Relaxed structures: amorphous Co83Zr12Ni5

A learned potential made each cell by melting and quenching, and DFT then relaxed it at 0 K.

A cell of the glass, with its volume free (Co82Ni5Zr12), relaxed in r2SCAN:
99
Lattice="10.6638 0 0 0 10.6638 0 0 0 10.6638" pbc="T T T"
Co 1.9 0.997 0.205
Co 7.934 5.889 0.153
Co 9.157 8.064 0.207
Co 8.661 0.897 0.323
Co 7.51 3.48 0.328
Co 2.989 9.654 0.255
Zr 1.587 7.421 0.368
Co 10.593 10.068 0.405
Zr 10.473 2.812 0.491
Co 2.723 3.123 0.633
Co 5.103 3.26 0.727
Co 6.354 1.276 0.943
Co 3.572 5.423 0.855
Co 10.221 5.825 1.048
Co 5.459 9.638 1.066
Co 6.616 7.483 1.197
Co 7.941 9.642 1.441
Co 1.457 4.768 1.862
Zr 3.935 0.923 2.129
Co 8.517 4.627 2.122
Co 7.992 2.293 2.248
Co 1.262 0.078 2.268
Zr 5.964 5.152 2.317
Co 4.375 7.421 2.309
Co 10.476 8.665 2.283
Co 8.7 7.166 2.371
Co 9.674 0.52 2.494
Co 1.54 2.304 2.5
Co 2.576 8.912 2.495
Co 3.641 3.605 2.812
Co 6.556 0.095 3.046
Co 10.035 3.082 3.127
Co 1.12 6.876 3.111
Co 5.911 2.449 3.339
Co 6.62 8.295 3.316
Co 3.208 5.787 3.42
Co 10.08 5.41 3.654
Co 4.638 9.363 3.719
Co 8.624 9.341 3.794
Co 1.379 4.055 4.118
Co 7.661 6.196 4.103
Co 7.842 3.867 4.287
Co 0.364 9.766 4.297
Co 0.497 1.492 4.501
Co 2.621 10.454 4.498
Co 2.928 2.158 4.565
Co 2.713 7.841 4.561
Zr 8.361 1.279 4.701
Co 10.065 7.618 4.65
Co 5.18 4.119 4.763
Co 4.907 0.851 4.91
Zr 5.29 6.907 5.254
Co 10.039 3.577 5.421
Co 6.594 9.891 5.35
Co 3.109 4.702 5.512
Co 1 6.001 5.65
Co 9.084 5.698 5.824
Co 7.837 7.893 5.79
Co 6.325 2.484 6.019
Co 9.412 9.744 6.08
Co 6.874 4.928 6.159
Ni 1.377 2.977 6.328
Ni 1.343 8.528 6.317
Zr 4.051 9.448 6.555
Co 3.134 6.777 6.741
Zr 1.285 0.365 6.786
Co 9.806 1.496 6.899
Zr 3.827 2.482 7.023
Co 8.458 3.509 7.121
Co 9.962 7.62 7.078
Co 7.607 0.797 7.218
Ni 4.844 5.052 7.426
Co 6.663 9.146 7.53
Co 10.419 5.19 7.584
Co 5.369 0.645 7.66
Co 2.211 4.679 7.739
Zr 7.63 6.391 8.147
Co 1.276 6.852 8.128
Ni 5.129 7.412 8.169
Co 0.042 3.082 8.279
Ni 2.825 0.159 8.703
Zr 6.341 3.08 8.746
Co 2.932 8.396 8.715
Zr 8.959 9.701 8.76
Co 8.698 1.977 9.021
Co 2.085 2.498 9.021
Co 0.789 9.089 9.004
Co 0.255 0.875 9.236
Co 3.386 6.136 9.162
Co 4.835 9.632 9.33
Co 10.051 6.662 9.415
Co 3.872 3.939 9.47
Co 9.129 4.405 9.483
Co 6.722 0.256 9.603
Co 6.789 8.346 9.817
Co 4.366 1.396 9.982
Co 1.328 4.842 9.964
Co 5.653 5.623 10.032
Co 4.447 7.627 10.647

A cell of the glass, with its volume free (Co84Ni5Zr12), relaxed in r2SCAN:
101
Lattice="10.725 0 0 0 10.725 0 0 0 10.725" pbc="T T T"
Ni 5.711 2.921 0.043
Co 10.408 6.904 0.254
Zr 8.527 8.894 0.345
Co 8.346 2.44 0.527
Co 5.456 5.275 0.74
Co 1.937 7.362 0.7
Co 9.657 4.608 0.933
Zr 2.933 9.805 1.094
Ni 3.564 3.232 1.178
Co 0.713 0.174 1.25
Co 10.685 2.436 1.298
Co 4.881 0.825 1.419
Co 4.373 7.555 1.368
Co 5.939 9.399 1.615
Co 9.244 0.47 1.733
Co 7.489 4.839 1.827
Co 6.848 7.243 1.841
Co 3.158 5.48 1.934
Co 7.116 0.849 2.016
Co 2.211 1.659 2.158
Co 9.145 6.841 2.239
Co 0.767 6.021 2.411
Co 1.311 3.781 2.559
Zr 0.167 8.747 2.647
Zr 5.791 3.012 2.734
Co 8.664 2.827 2.755
Co 8.254 9.548 3.02
Co 2.556 7.658 3.095
Co 9.582 4.829 3.428
Co 4.251 9.222 3.374
Co 4.034 1.198 3.512
Zr 5.041 6.038 3.614
Co 2.015 10.421 3.641
Co 3.364 3.808 3.811
Co 7.584 6.094 3.833
Zr 10.548 1.166 3.881
Co 6.026 10.686 3.854
Co 6.424 8.351 3.962
Co 7.709 1.539 4.467
Co 7.223 4.034 4.596
Co 2.437 5.885 4.557
Co 0.248 6.79 4.607
Co 8.784 7.805 4.621
Co 0.709 4.285 4.737
Co 2.314 1.95 4.759
Co 9.363 3.15 5.134
Co 1.812 8.679 5.175
Co 4.083 7.875 5.318
Co 7.996 10.124 5.262
Co 10.283 9.505 5.386
Co 3.833 10.508 5.356
Co 4.964 3.276 5.516
Co 5.692 1.166 5.865
Ni 6.486 6.912 5.877
Co 1.342 0.147 6.144
Co 5.857 9.339 6.139
Co 0.658 2.485 6.241
Ni 2.609 3.954 6.175
Co 4.244 5.574 6.182
Zr 8.783 5.514 6.303
Co 9.487 1.003 6.448
Co 7.542 2.666 6.65
Co 2.186 7.113 6.798
Co 10.456 7.552 6.755
Co 6.23 4.677 6.885
Co 0.709 5.252 6.93
Co 8.134 8.412 6.864
Co 3.074 9.38 7.174
Co 7.264 0.226 7.347
Zr 3.231 1.749 7.376
Co 9.76 3.412 7.537
Zr 4.883 7.456 7.892
Co 0.798 9.248 7.873
Co 4.954 10.524 8.002
Co 5.69 2.457 8.208
Co 2.895 5.308 8.184
Co 0.409 1.143 8.253
Co 1.376 3.476 8.347
Ni 7.328 6.482 8.354
Co 9.284 10.028 8.362
Co 8.635 1.675 8.6
Co 9.392 7.685 8.846
Co 6.901 8.982 8.756
Co 1.052 6.923 8.921
Co 5.262 4.915 8.975
Co 9.975 5.355 8.996
Co 2.312 10.643 9.141
Zr 7.684 4.037 9.376
Co 2.773 8.347 9.353
Co 3.614 3.471 9.514
Co 10.291 2.967 9.811
Zr 6.791 0.642 10.045
Co 4.101 1.222 9.987
Co 4.897 9.469 10.109
Co 9.972 0.584 10.232
Co 3.682 6.292 10.209
Co 0.508 9.142 10.254
Co 1.798 1.907 10.358
Co 6.024 7.357 10.352
Co 8.121 6.301 10.643
Zr 1.467 4.753 10.714

A cell of the glass, with its volume free (Co82Ni5Zr12), relaxed in r2SCAN:
99
Lattice="10.6637 0 0 0 10.6637 0 0 0 10.6637" pbc="T T T"
Ni 1.893 10.337 0.019
Co 10.5 2.921 0.056
Zr 6.397 0.856 0.169
Co 7.52 5.406 0.209
Co 1.108 4.906 0.438
Co 9.383 7.085 0.476
Zr 6.649 8.186 0.476
Co 4.113 9.828 0.466
Co 8.715 9.811 0.55
Co 10.602 0.595 0.718
Co 2.339 7.957 0.861
Co 1.837 2.011 1.075
Co 5.162 5.769 1.074
Co 3.292 3.879 1.181
Co 0.247 8.861 1.267
Co 9.349 4.418 1.445
Co 8.553 1.843 1.609
Co 6.755 3.536 1.639
Co 4.323 1.835 1.759
Co 2.895 5.97 1.932
Co 4.369 8.061 1.964
Co 5.11 10.323 2.447
Ni 8.735 8.261 2.501
Co 7.471 10.403 2.458
Co 0.938 4.05 2.563
Zr 0.167 6.511 2.598
Co 10.638 1.982 2.664
Co 9.763 10.482 2.664
Zr 2.169 10.564 2.722
Co 4.821 4.162 2.979
Zr 7.374 5.923 2.954
Co 6.41 1.752 3.061
Co 6.389 8.426 3.159
Co 2.652 2.639 3.307
Co 2.418 7.846 3.475
Co 8.978 3.73 3.638
Co 4.62 6.526 3.627
Co 0.206 8.789 3.811
Co 4.375 1.276 4.127
Co 2.341 5.254 4.092
Co 8.518 1.457 4.156
Co 4.155 9.204 4.315
Co 6.685 3.548 4.498
Co 8.465 9.552 4.541
Co 6.347 10.567 4.649
Co 0.093 0.261 4.693
Co 10.449 5.213 4.799
Co 9.098 7.333 4.84
Zr 0.511 2.731 5.144
Co 5.725 5.495 5.281
Ni 1.044 7.154 5.351
Co 2.042 9.488 5.382
Co 2.474 1.136 5.518
Co 8.222 5.255 5.496
Zr 3.902 3.546 5.634
Co 3.378 6.956 5.588
Zr 6.191 8.088 5.622
Co 6.202 1.79 5.984
Co 10.311 9.061 6.11
Co 4.342 0.024 6.21
Co 8.217 3.064 6.27
Co 1.749 5.014 6.372
Zr 8.769 0.569 6.731
Co 10.169 4.266 6.934
Ni 0.67 0.5 7.051
Co 8.277 8.618 7.133
Co 7.211 6.308 7.203
Co 6.325 10.416 7.247
Ni 6.005 4.011 7.269
Co 4.767 6.232 7.346
Co 3.956 8.59 7.257
Co 1.875 2.654 7.449
Zr 10.125 6.673 7.418
Co 1.485 8.629 7.386
Co 2.449 6.606 7.943
Co 4.624 1.799 7.963
Co 3.548 4.414 8.056
Co 2.718 0.134 8.163
Co 7.135 2.042 8.339
Co 9.905 2.539 8.27
Co 8.099 4.462 8.341
Co 6.171 8.184 8.335
Co 1.085 4.721 8.665
Co 4.869 10.04 9.013
Zr 10.403 9.446 9.142
Co 7.63 9.923 9.084
Co 6.037 5.925 9.236
Co 8.244 7.192 9.171
Co 1.03 1.411 9.319
Co 2.611 8.668 9.33
Co 2.445 3.263 9.746
Co 9.012 1.054 9.759
Co 9.755 5.147 9.803
Co 0.825 7.056 9.883
Co 4.449 7.556 9.89
Zr 5.302 3.607 9.974
Co 3.569 1.287 10.141
Co 3.139 5.675 10.137
Co 8.147 3.17 10.27

A cell of the glass, with its volume free (Co84Ni5Zr12), relaxed in r2SCAN:
101
Lattice="10.7111 0 0 0 10.7111 0 0 0 10.7111" pbc="T T T"
Co 3.66 0.988 0.212
Co 1.288 1.281 0.31
Co 2.179 6.324 0.287
Co 9.108 0.796 0.441
Co 7.581 2.516 0.461
Co 4.241 5.144 0.527
Co 0.131 7.554 0.467
Co 0.054 9.899 0.769
Co 6.493 4.65 0.88
Zr 8.154 8.772 0.895
Co 5.362 8.977 0.893
Zr 2.714 9.303 1.007
Co 8.745 6.168 1.094
Co 0.86 3.389 1.448
Co 9.246 3.906 1.466
Co 3.418 2.79 1.655
Co 7.081 0.35 1.805
Co 0.224 5.603 1.949
Co 5.778 2.568 1.95
Co 4.475 6.977 1.991
Co 4.734 0.297 2.255
Co 10.692 1.332 2.283
Co 2.585 4.957 2.279
Co 1.853 7.29 2.4
Co 6.847 6.564 2.462
Co 8.439 2.086 2.653
Co 10.185 7.857 2.799
Co 2.557 0.76 2.885
Co 4.893 4.651 2.938
Co 6.363 9.166 2.94
Co 7.253 4.233 3.023
Co 0.881 9.744 2.967
Co 9.104 10.294 2.976
Ni 3.728 8.9 3.364
Co 1.846 2.936 3.509
Co 9.11 5.631 3.49
Co 10.271 3.34 3.652
Co 4.153 2.403 3.884
Co 8.158 7.978 3.984
Co 0.979 5.402 4.117
Co 3.321 6.468 4.087
Zr 6.475 1.225 4.188
Co 5.56 6.85 4.379
Co 0.653 1.144 4.527
Co 1.454 7.864 4.545
Co 4.229 0.082 4.79
Co 9.199 1.229 4.791
Co 8.258 3.394 4.888
Co 3.1 4.311 4.905
Co 10.262 9.482 5.016
Co 2.074 10.082 4.971
Co 5.861 9.063 5.099
Co 7.886 10.065 5.121
Co 10.123 7.049 5.224
Co 7.723 6.06 5.426
Zr 5.649 4.236 5.544
Co 9.913 4.773 5.641
Co 2.645 1.721 5.669
Co 3.696 8.407 5.718
Co 1.101 3.413 5.802
Co 4.815 1.867 6.385
Co 1.471 5.812 6.391
Ni 3.865 6.07 6.448
Co 7.398 1.822 6.477
Co 5.857 7.325 6.679
Co 0.584 0.308 6.753
Zr 8.507 8.357 6.953
Co 9.011 0.14 7.074
Ni 7.701 4.225 7.122
Zr 1.29 8.452 7.08
Ni 3.141 10.499 7.135
Zr 9.84 2.611 7.228
Co 3.1 3.817 7.232
Zr 5.866 10.367 7.265
Co 9.546 5.953 7.473
Co 4.049 8.024 7.947
Co 1.626 1.958 8.064
Co 0.756 4.423 8.144
Co 7.291 6.396 8.077
Co 6.008 2.593 8.198
Co 2.692 6.045 8.591
Co 3.909 1.555 8.652
Zr 5.179 5.121 8.699
Co 8.085 1.719 8.899
Co 0.434 6.699 8.869
Co 10.327 0.635 9.102
Co 6.355 8.46 9.105
Co 8.291 9.948 9.133
Co 1.837 10.564 9.191
Co 10.479 9.034 9.286
Co 4.089 9.782 9.399
Co 2.101 8.264 9.519
Zr 8.278 4.474 9.605
Co 8.896 7.239 9.582
Zr 2.45 3.609 9.983
Co 10.365 2.782 10.055
Zr 6.16 0.479 10.223
Co 4.265 7.366 10.205
Ni 5.121 2.998 10.408
Co 10.703 5.105 10.416
Co 6.544 6.702 10.58
